Relaxed crystal structures

NdCdAsO (P4/nmm), relaxed in r2SCAN+rVV10:
{"group": "P4/nmm", "origin": 2, "cell": {"a": 4.159, "c": 9.17}, "sites": [["Nd", "2c", 0.25, 0.25, 0.3778], ["Cd", "2a", 0.75, 0.25, 0], ["As", "2c", 0.25, 0.25, 0.8038], ["O", "2b", 0.75, 0.25, 0.5]]}

LuCuAsO (P4/nmm), relaxed in r2SCAN+rVV10:
{"group": "P4/nmm", "origin": 2, "cell": {"a": 3.782, "c": 8.669}, "sites": [["Lu", "2c", 0.25, 0.25, 0.373], ["Cu", "2a", 0.75, 0.25, 0], ["As", "2c", 0.25, 0.25, 0.8248], ["O", "2b", 0.75, 0.25, 0.5]]}
